Relaxed structures: Fm-3m CoSi2(111) on Fm-3m BaO(100)

6 cells of CoSi2(111) on 5 of BaO(100), with [10-1] along [011]; the film is strained by +3.9% and +0.0% in the plane and −1.0% along its normal. The learned potential PET-MAD placed the film on the substrate, for up to three pairs of terminations. DFT then relaxed up to 6 Å on each side of the interface, with the rest of the substrate held and the rest of the film rigid, and the same atoms of each slab alone.

The interface (35 Ba, 24 Co, 35 O and 48 Si atoms), relaxed in r2SCAN+rVV10:
142
Lattice="3.9007 0 0 0 19.5034 0 0 0 43.2" pbc="T T F"
Ba 3.9 -0.001 6.578
Ba 3.9 3.899 6.578
Ba 3.9 7.8 6.578
Ba 3.9 11.701 6.578
Ba 3.9 15.601 6.578
O 1.946 1.942 6.716
O 1.946 5.843 6.716
O 1.946 9.743 6.716
O 1.946 13.644 6.716
O 1.946 17.545 6.716
O 3.893 0.004 9.25
O 3.893 3.905 9.25
O 3.893 7.806 9.25
O 3.893 11.706 9.25
O 3.893 15.607 9.25
Ba 1.953 1.954 9.308
Ba 1.953 5.855 9.308
Ba 1.953 9.755 9.308
Ba 1.953 13.656 9.308
Ba 1.953 17.557 9.308
Ba 0 0 12.088
O 1.95 1.95 12.088
Ba 0 3.901 12.088
O 1.95 5.851 12.088
Ba 0 7.801 12.088
O 1.95 9.752 12.088
Ba 0 11.702 12.088
O 1.95 13.652 12.088
Ba 0 15.603 12.088
O 1.95 17.553 12.088
O 0 0 14.846
Ba 1.95 1.95 14.846
O 0 3.901 14.846
Ba 1.95 5.851 14.846
O 0 7.801 14.846
Ba 1.95 9.752 14.846
O 0 11.702 14.846
Ba 1.95 13.652 14.846
O 0 15.603 14.846
Ba 1.95 17.553 14.846
Ba 0 0 17.605
O 1.95 1.95 17.605
Ba 0 3.901 17.605
O 1.95 5.851 17.605
Ba 0 7.801 17.605
O 1.95 9.752 17.605
Ba 0 11.702 17.605
O 1.95 13.652 17.605
Ba 0 15.603 17.605
O 1.95 17.553 17.605
Ba 1.95 5.857 20.305
Ba 1.955 17.544 20.346
O 3.899 0.058 20.393
Ba 1.949 1.897 20.395
Ba 1.947 9.815 20.401
O 3.898 11.647 20.381
Ba 1.953 13.623 20.366
O 0.003 15.592 20.404
O 0 4.032 20.536
O 3.9 7.662 20.522
O 1.949 2.119 22.925
O 1.949 9.643 22.926
O 1.943 13.588 22.9
O 1.943 17.614 22.857
Ba 0.022 15.578 23.102
Ba 0.002 3.719 23.239
Ba 3.892 19.388 23.235
Ba 0.001 8.004 23.252
Ba 3.887 11.78 23.325
O 1.931 6.009 24.342
Si 1.928 6.04 25.986
Si 1.925 12.613 26.312
Si 3.875 2.775 26.428
Si 3.876 9.347 26.384
Si 3.872 15.82 26.419
Si 1.925 19.058 26.354
Co 3.876 0.609 26.924
Co 1.925 3.874 26.915
Co 3.878 7.157 26.885
Co 1.925 10.416 26.894
Co 3.875 13.641 26.919
Co 1.923 16.882 26.939
Si 3.875 4.998 27.509
Si 1.925 1.686 27.647
Si 1.927 8.185 27.562
Si 3.875 11.48 27.637
Si 1.924 14.699 27.653
Si 3.874 17.954 27.658
Si 3.875 0.655 29.209
Si 1.925 3.919 29.184
Si 3.876 7.156 29.164
Si 1.925 10.404 29.178
Si 3.875 13.65 29.202
Si 1.924 16.904 29.213
Co 1.925 1.734 29.921
Co 3.875 4.982 29.869
Co 1.925 8.217 29.882
Co 3.875 11.456 29.917
Co 1.925 14.712 29.928
Co 3.875 17.974 29.931
Si 3.875 2.808 30.615
Si 1.925 6.039 30.613
Si 3.876 9.266 30.606
Si 1.925 12.52 30.621
Si 3.875 15.777 30.62
Si 1.924 19.042 30.622
Si 1.924 1.781 32.199
Si 3.875 5.031 32.199
Si 1.924 8.282 32.199
Si 3.875 11.532 32.199
Si 1.924 14.783 32.199
Si 3.875 18.034 32.199
Co 3.872 2.838 32.928
Co 1.921 6.089 32.928
Co 3.872 9.339 32.928
Co 1.921 12.59 32.928
Co 3.872 15.84 32.928
Co 1.921 19.091 32.928
Si 3.875 0.654 33.669
Si 1.924 3.904 33.669
Si 3.875 7.155 33.669
Si 1.924 10.405 33.669
Si 3.875 13.656 33.669
Si 1.924 16.906 33.669
Si 3.87 2.855 35.23
Si 1.92 6.106 35.23
Si 3.87 9.357 35.23
Si 1.92 12.607 35.23
Si 3.87 15.858 35.23
Si 1.92 19.108 35.23
Co 3.869 0.669 35.956
Co 1.919 3.92 35.956
Co 3.869 7.171 35.956
Co 1.919 10.421 35.956
Co 3.869 13.672 35.956
Co 1.919 16.922 35.956
Si 1.918 1.739 36.556
Si 3.869 4.99 36.556
Si 1.918 8.24 36.556
Si 3.869 11.491 36.556
Si 1.918 14.741 36.556
Si 3.869 17.992 36.556

The strained slab of Fm-3m CoSi2(111) alone (24 Co and 48 Si atoms), relaxed in r2SCAN+rVV10:
72
Lattice="3.9007 0 0 0 19.5034 0 0 0 24" pbc="T T F"
Si 3.874 2.757 6.886
Si 1.923 6.008 6.886
Si 3.874 9.258 6.886
Si 1.923 12.509 6.886
Si 3.874 15.76 6.886
Si 1.923 19.01 6.886
Co 3.874 0.572 7.487
Co 1.923 3.823 7.487
Co 3.874 7.073 7.487
Co 1.923 10.324 7.487
Co 3.874 13.574 7.487
Co 1.923 16.825 7.487
Si 1.923 1.645 8.196
Si 3.874 4.896 8.196
Si 1.923 8.146 8.196
Si 3.873 11.397 8.196
Si 1.923 14.647 8.196
Si 3.874 17.898 8.196
Si 3.874 0.604 9.765
Si 1.924 3.855 9.765
Si 3.874 7.105 9.765
Si 1.924 10.356 9.765
Si 3.874 13.606 9.765
Si 1.924 16.857 9.765
Co 1.924 1.671 10.492
Co 3.874 4.921 10.492
Co 1.924 8.172 10.492
Co 3.874 11.423 10.492
Co 1.924 14.673 10.492
Co 3.874 17.924 10.492
Si 3.874 2.729 11.191
Si 1.924 5.98 11.191
Si 3.874 9.231 11.191
Si 1.924 12.481 11.191
Si 3.874 15.732 11.191
Si 1.924 18.982 11.191
Si 1.925 1.699 12.78
Si 3.875 4.95 12.78
Si 1.925 8.2 12.78
Si 3.875 11.451 12.78
Si 1.925 14.702 12.78
Si 3.875 17.952 12.78
Co 3.872 2.757 13.509
Co 1.922 6.007 13.509
Co 3.872 9.258 13.509
Co 1.922 12.508 13.509
Co 3.872 15.759 13.509
Co 1.922 19.009 13.509
Si 3.875 0.572 14.25
Si 1.925 3.823 14.25
Si 3.875 7.073 14.25
Si 1.925 10.324 14.25
Si 3.875 13.574 14.25
Si 1.925 16.825 14.25
Si 3.871 2.774 15.811
Si 1.921 6.025 15.811
Si 3.871 9.275 15.811
Si 1.921 12.526 15.811
Si 3.871 15.776 15.811
Si 1.921 19.027 15.811
Co 3.87 0.588 16.537
Co 1.919 3.839 16.537
Co 3.87 7.089 16.537
Co 1.919 10.34 16.537
Co 3.87 13.59 16.537
Co 1.919 16.841 16.537
Si 1.919 1.657 17.137
Si 3.869 4.908 17.137
Si 1.919 8.159 17.137
Si 3.869 11.409 17.137
Si 1.919 14.66 17.137
Si 3.869 17.91 17.137
